Relaxed surfaces of Cu3ZnTe4 (I-42m)

Miller indices refer to the conventional cell with roughly a = 5.9 Å, c = 11.8 Å. A slab's termination, or an adsorbate's site, needn't be the most stable one. Unless it was free, the lattice is the bulk crystal's, which may come from another functional.

A (110) slab (9 Cu, 12 Te and 3 Zn atoms), relaxed in r2SCAN+rVV10:
24
Lattice="7.1891 0 0 -2.3867 6.7814 0 0 0 26.8408" pbc="T T F"
Te -0.26 3.757 7.529
Te 3.004 1.172 8.979
Te 4.881 4.584 9.312
Cu 0.305 5.416 9.424
Zn 0.872 2.619 9.561
Cu 0.825 0.143 9.907
Cu 3.843 0.19 11.164
Te 6.257 1.219 11.316
Cu -0.79 3.818 11.257
Te 1.714 4.453 11.444
Zn 0.39 0.352 13.42
Te 2.901 1.009 13.42
Cu 2.967 3.501 13.42
Te 5.26 4.529 13.42
Te 1.714 4.453 15.397
Te 6.257 1.219 15.525
Cu -0.79 3.818 15.584
Cu 3.843 0.19 15.676
Cu 0.825 0.143 16.934
Zn 0.872 2.619 17.28
Cu 0.305 5.416 17.417
Te 4.881 4.584 17.529
Te 3.004 1.172 17.862
Te -0.26 3.757 19.312

A (110) slab with CuTe12Zn beyond the crystal's formula (16 Cu, 32 Te and 6 Zn atoms), relaxed in r2SCAN+rVV10:
54
Lattice="8.3096 0 0 0 11.7339 0 0 0 30.8793" pbc="T T F"
Te 2.209 5.289 7.879
Te 8.128 6.338 8.78
Te 4.139 6.981 8.9
Te 6.214 3.37 9.036
Te 0.113 1.659 9.1
Te 4.098 1.539 9.176
Cu 2.16 3.157 9.345
Te 6.187 10.164 11.07
Te 2.131 10.333 11.136
Cu 4.234 0.013 11.216
Zn 8.239 0.016 11.25
Cu 0.009 5.945 11.252
Zn 4.018 6.058 11.293
Te 2.011 4.436 11.565
Te 6.228 4.572 11.649
Cu 2.068 8.948 13.215
Te 4.142 1.434 13.317
Te 0.012 7.448 13.269
Cu 6.254 8.931 13.254
Te 0 1.471 13.44
Te 4.155 7.523 13.43
Cu 2.086 2.878 13.491
Cu 6.212 2.852 13.464
Te 2.147 4.473 15.44
Te 6.169 4.45 15.44
Cu 4.158 5.992 15.44
Zn 8.303 5.982 15.44
Te 2.006 10.186 15.44
Te 6.311 10.206 15.44
Cu 0.012 11.705 15.44
Zn 4.154 11.656 15.44
Te 0 1.471 17.439
Cu 2.086 2.878 17.389
Cu 6.212 2.852 17.415
Te 4.155 7.523 17.45
Te 4.142 1.434 17.562
Te 0.012 7.448 17.61
Cu 6.254 8.931 17.626
Cu 2.068 8.948 17.664
Te 6.228 4.572 19.23
Te 2.011 4.436 19.314
Zn 8.239 0.016 19.629
Cu 0.009 5.945 19.627
Zn 4.018 6.058 19.586
Cu 4.234 0.013 19.663
Te 2.131 10.333 19.743
Te 6.187 10.164 19.809
Cu 2.16 3.157 21.535
Te 4.098 1.539 21.704
Te 0.113 1.659 21.78
Te 6.214 3.37 21.843
Te 4.139 6.981 21.979
Te 8.128 6.338 22.1
Te 2.209 5.289 23

A (110) slab with Te10 beyond the crystal's formula (12 Cu, 26 Te and 4 Zn atoms), relaxed in r2SCAN+rVV10:
42
Lattice="8.3096 0 0 0 11.7339 0 0 0 26.8408" pbc="T T F"
Te 0 8.35 7.711
Te 0 2.044 8.069
Te 2.004 4.148 8.907
Te 6.305 4.148 8.907
Te 1.907 9.939 8.999
Te 6.403 9.939 8.999
Te 4.155 6.189 9.112
Zn 0 5.898 9.273
Cu 0 11.654 9.421
Cu 2.132 3.037 11.242
Cu 6.178 3.037 11.242
Cu 1.962 8.887 11.287
Cu 6.347 8.887 11.287
Te 0 1.578 11.38
Te 4.155 1.603 11.458
Te 0 7.294 11.463
Te 4.155 7.599 11.475
Cu 4.155 0.084 13.42
Te 2.052 4.347 13.42
Te 6.258 4.347 13.42
Cu 0 5.774 13.42
Zn 4.155 5.816 13.42
Te 2.143 10.248 13.42
Te 6.167 10.248 13.42
Zn 0 11.664 13.42
Te 4.155 1.603 15.383
Te 0 7.294 15.378
Te 4.155 7.599 15.365
Te 0 1.578 15.461
Cu 2.132 3.037 15.599
Cu 6.178 3.037 15.599
Cu 1.962 8.887 15.554
Cu 6.347 8.887 15.554
Cu 0 11.654 17.42
Zn 0 5.898 17.568
Te 4.155 6.189 17.729
Te 1.907 9.939 17.842
Te 6.403 9.939 17.842
Te 2.004 4.148 17.933
Te 6.305 4.148 17.933
Te 0 2.044 18.771
Te 0 8.35 19.13

A (110) slab with Cu4Te12 beyond the crystal's formula (16 Cu, 28 Te and 4 Zn atoms), relaxed in r2SCAN+rVV10:
48
Lattice="8.3096 0 0 0 11.7339 0 0 0 26.8408" pbc="T T F"
Te 7.96 2.162 7.473
Te 4.683 8.057 7.519
Te 4.128 2.137 7.565
Te 6.042 3.741 8.812
Cu 2.552 7.997 8.923
Cu 8.139 0.189 9.033
Cu 4.189 6.049 9.045
Te 0.489 6.422 9.005
Te 2.406 4.22 9.068
Te 6.019 10.11 9.062
Zn 4.044 0.114 9.275
Te 1.844 10.452 9.289
Te 8.27 1.472 11.259
Cu 6.166 2.923 11.267
Cu 2.02 2.962 11.275
Te 4.124 7.296 11.322
Cu 2.105 8.868 11.29
Cu 6.117 8.885 11.272
Te 4.085 1.496 11.484
Te 8.235 7.504 11.521
Zn 0.005 0.033 13.42
Te 6.238 4.249 13.42
Te 1.911 4.303 13.42
Zn 4.053 5.735 13.42
Cu 8.212 5.826 13.42
Te 2.121 10.243 13.42
Te 6.214 10.188 13.42
Cu 4.174 11.664 13.42
Te 8.235 7.504 15.32
Te 4.085 1.496 15.357
Te 4.124 7.296 15.519
Te 8.27 1.472 15.582
Cu 6.166 2.923 15.574
Cu 2.02 2.962 15.565
Cu 2.105 8.868 15.551
Cu 6.117 8.885 15.569
Zn 4.044 0.114 17.565
Te 1.844 10.452 17.552
Cu 8.139 0.189 17.808
Te 2.406 4.22 17.773
Cu 4.189 6.049 17.796
Te 0.489 6.422 17.836
Te 6.019 10.11 17.779
Cu 2.552 7.997 17.917
Te 6.042 3.741 18.029
Te 4.128 2.137 19.275
Te 4.683 8.057 19.322
Te 7.96 2.162 19.367

A (110) slab with Cu6Te16 beyond the crystal's formula (18 Cu, 32 Te and 4 Zn atoms), relaxed in r2SCAN+rVV10:
54
Lattice="8.3096 0 0 0 11.7339 0 0 0 30.9956" pbc="T T F"
Te 4.155 8.143 7.832
Te 1.986 9.468 8.869
Te 6.324 9.468 8.869
Te 0 6.298 9.046
Te 2.145 4.513 9.185
Te 6.165 4.513 9.185
Cu 4.155 6.042 9.363
Te 0 1.506 11.15
Te 4.155 1.683 11.346
Cu 2.019 3.017 11.262
Cu 6.29 3.017 11.262
Cu 2.127 8.904 11.315
Cu 6.183 8.904 11.315
Te 4.155 7.412 11.518
Te 0 7.594 11.647
Zn 0 0.136 13.333
Cu 4.155 0.117 13.284
Te 2.023 4.348 13.433
Te 6.287 4.348 13.433
Cu 0 5.836 13.433
Te 2.132 10.321 13.397
Te 6.177 10.321 13.397
Zn 4.155 5.847 13.559
Te 4.155 1.501 15.407
Te 0 7.455 15.375
Cu 2.077 2.924 15.498
Cu 6.232 2.924 15.498
Cu 2.077 8.909 15.498
Cu 6.232 8.909 15.498
Te 0 1.501 15.589
Te 4.155 7.455 15.62
Zn 0 5.847 17.436
Te 2.132 4.348 17.563
Te 6.177 4.348 17.563
Cu 4.155 5.836 17.562
Te 2.023 10.321 17.598
Te 6.287 10.321 17.598
Cu 0 0.117 17.712
Zn 4.155 0.136 17.662
Te 4.155 7.594 19.348
Te 0 7.412 19.477
Te 0 1.683 19.65
Cu 2.136 3.017 19.733
Cu 6.174 3.017 19.733
Cu 2.028 8.904 19.68
Cu 6.282 8.904 19.68
Te 4.155 1.506 19.846
Cu 0 6.042 21.632
Te 2.01 4.513 21.81
Te 6.299 4.513 21.81
Te 4.155 6.298 21.949
Te 2.169 9.468 22.127
Te 6.141 9.468 22.127
Te 0 8.143 23.163

A (110) slab with Cu12Te20 beyond the crystal's formula (18 Cu, 28 Te and 2 Zn atoms), relaxed in r2SCAN+rVV10:
48
Lattice="8.3096 0 0 0 11.7339 0 0 0 26.8408" pbc="T T F"
Te 7.578 2.362 7.456
Te 4.886 8.229 7.456
Te 3.493 0.69 8.896
Te 0.662 6.557 8.896
Cu 7.943 0.281 8.997
Cu 1.322 2.169 8.96
Cu 4.521 6.148 8.997
Cu 2.833 8.036 8.96
Te 6.326 4.243 9.139
Te 2.486 4.497 9.129
Te 6.138 10.11 9.139
Te 1.669 10.363 9.129
Te 8.248 1.5 11.303
Cu 6.232 3.032 11.315
Cu 1.964 3.071 11.253
Te 4.217 7.367 11.303
Cu 2.191 8.938 11.253
Cu 6.233 8.899 11.315
Te 4.116 1.68 11.497
Te 0.039 7.547 11.497
Cu 4.278 0.035 13.42
Te 1.877 4.382 13.42
Te 6.153 4.386 13.42
Zn 3.985 5.855 13.42
Cu 8.186 5.902 13.42
Te 2.278 10.249 13.42
Te 6.311 10.252 13.42
Zn 0.17 11.722 13.42
Te 4.116 1.68 15.343
Te 0.039 7.547 15.343
Te 8.248 1.5 15.538
Cu 6.232 3.032 15.526
Te 4.217 7.367 15.538
Cu 6.233 8.899 15.526
Cu 1.964 3.071 15.588
Cu 2.191 8.938 15.588
Te 6.326 4.243 17.702
Te 2.486 4.497 17.712
Te 6.138 10.11 17.702
Te 1.669 10.363 17.712
Cu 7.943 0.281 17.843
Cu 4.521 6.148 17.843
Te 3.493 0.69 17.944
Cu 1.322 2.169 17.88
Te 0.662 6.557 17.944
Cu 2.833 8.036 17.88
Te 7.578 2.362 19.384
Te 4.886 8.229 19.384

A (110) slab with Cu6Te12 beyond the crystal's formula (18 Cu, 28 Te and 4 Zn atoms), relaxed in r2SCAN+rVV10:
50
Lattice="8.3096 0 0 0 11.7339 0 0 0 26.8408" pbc="T T F"
Te 4.155 7.595 7.132
Te 4.155 2.222 7.623
Te 0 2.331 7.577
Te 2.265 3.993 8.929
Te 6.045 3.993 8.929
Cu 2.409 7.93 8.932
Cu 5.901 7.93 8.932
Cu 4.155 5.913 8.993
Te 0 6.564 9.013
Cu 0 0.315 9.077
Te 2.005 10.462 9.191
Te 6.305 10.462 9.191
Zn 4.155 0.155 9.317
Te 4.155 7.258 11.193
Cu 2.154 8.924 11.238
Cu 6.156 8.924 11.238
Te 0 1.522 11.338
Cu 2.073 3.001 11.278
Cu 6.236 3.001 11.278
Te 4.155 1.573 11.506
Te 0 7.571 11.579
Te 2.004 4.337 13.42
Te 6.305 4.337 13.42
Zn 4.155 5.797 13.42
Cu 0 5.859 13.42
Te 2.152 10.222 13.42
Te 6.158 10.222 13.42
Zn 0 11.709 13.42
Cu 4.155 11.73 13.42
Te 4.155 1.573 15.335
Te 0 7.571 15.262
Te 0 1.522 15.502
Cu 2.073 3.001 15.563
Cu 6.236 3.001 15.563
Te 4.155 7.258 15.648
Cu 2.154 8.924 15.603
Cu 6.156 8.924 15.603
Zn 4.155 0.155 17.523
Te 2.005 10.462 17.65
Te 6.305 10.462 17.65
Cu 0 0.315 17.764
Cu 4.155 5.913 17.848
Te 0 6.564 17.828
Te 2.265 3.993 17.911
Te 6.045 3.993 17.911
Cu 2.409 7.93 17.909
Cu 5.901 7.93 17.909
Te 4.155 2.222 19.218
Te 0 2.331 19.263
Te 4.155 7.595 19.709

A (110) slab with Cu8Te12 beyond the crystal's formula (20 Cu, 28 Te and 4 Zn atoms), relaxed in r2SCAN+rVV10:
52
Lattice="8.3096 0 0 0 11.7339 0 0 0 26.8408" pbc="T T F"
Te 4.258 7.475 7.01
Te 7.863 2.103 7.255
Te 4.174 2.005 7.387
Cu 1.831 2.572 7.943
Te 5.942 3.796 8.782
Cu 2.52 8.009 8.782
Cu 0.134 0.347 8.994
Te 0.333 6.488 9.023
Cu 4.261 5.983 9.054
Cu 5.42 8.173 9.065
Te 2.068 10.477 9.23
Te 6.395 10.465 9.169
Zn 4.231 0.152 9.25
Te 2.28 4.498 9.431
Cu 6.2 2.997 11.222
Cu 2.188 8.925 11.244
Cu 6.2 9.007 11.243
Te 8.278 1.515 11.273
Te 4.226 7.355 11.306
Te 4.115 1.567 11.449
Cu 2.022 2.952 11.402
Te 0.015 7.601 11.56
Zn 0.021 0.049 13.42
Cu 4.159 0.049 13.42
Te 6.341 4.269 13.42
Te 2 4.438 13.42
Zn 4.225 5.745 13.42
Cu 8.272 5.907 13.42
Te 2.155 10.281 13.42
Te 6.18 10.271 13.42
Te 0.015 7.601 15.281
Te 4.115 1.567 15.392
Cu 2.022 2.952 15.439
Te 4.226 7.355 15.535
Te 8.278 1.515 15.568
Cu 6.2 2.997 15.619
Cu 2.188 8.925 15.597
Cu 6.2 9.007 15.598
Te 2.28 4.498 17.41
Zn 4.231 0.152 17.591
Te 2.068 10.477 17.611
Te 6.395 10.465 17.672
Cu 0.134 0.347 17.847
Cu 4.261 5.983 17.787
Te 0.333 6.488 17.818
Cu 5.42 8.173 17.776
Te 5.942 3.796 18.058
Cu 2.52 8.009 18.059
Cu 1.831 2.572 18.898
Te 4.174 2.005 19.454
Te 7.863 2.103 19.585
Te 4.258 7.475 19.831

A (110) slab with Te12Zn2 beyond the crystal's formula (12 Cu, 28 Te and 6 Zn atoms), relaxed in r2SCAN+rVV10:
46
Lattice="8.3096 0 0 0 11.7339 0 0 0 26.8408" pbc="T T F"
Te 6.886 8.446 7.341
Te 4.06 1.966 7.357
Te 0.041 2.014 7.578
Te 2.206 3.497 8.72
Te 6.554 4.051 8.92
Zn 7.267 6.613 9.107
Cu 0.173 0.103 9.193
Zn 4.162 0.093 9.16
Te 4.29 5.982 9.171
Te 2.106 10.276 9.226
Te 6.416 10.308 9.309
Cu 6.409 2.965 11.248
Cu 2.259 2.832 11.258
Cu 2.096 8.834 11.253
Cu 6.401 8.792 11.346
Te 0.131 1.442 11.36
Te 4.38 1.449 11.42
Te 0.103 7.266 11.371
Te 4.239 7.475 11.476
Te 2.128 4.201 13.42
Te 6.42 4.27 13.42
Zn 4.257 5.668 13.42
Cu 0.122 5.782 13.42
Te 2.246 10.164 13.42
Te 6.29 10.198 13.42
Zn 0.121 11.65 13.42
Cu 4.247 11.69 13.42
Te 4.38 1.449 15.421
Te 4.239 7.475 15.365
Te 0.131 1.442 15.481
Te 0.103 7.266 15.47
Cu 6.401 8.792 15.495
Cu 2.259 2.832 15.583
Cu 6.409 2.965 15.593
Cu 2.096 8.834 15.588
Te 6.416 10.308 17.531
Cu 0.173 0.103 17.647
Te 2.106 10.276 17.615
Zn 4.162 0.093 17.681
Te 4.29 5.982 17.669
Zn 7.267 6.613 17.734
Te 6.554 4.051 17.92
Te 2.206 3.497 18.121
Te 0.041 2.014 19.263
Te 4.06 1.966 19.484
Te 6.886 8.446 19.499
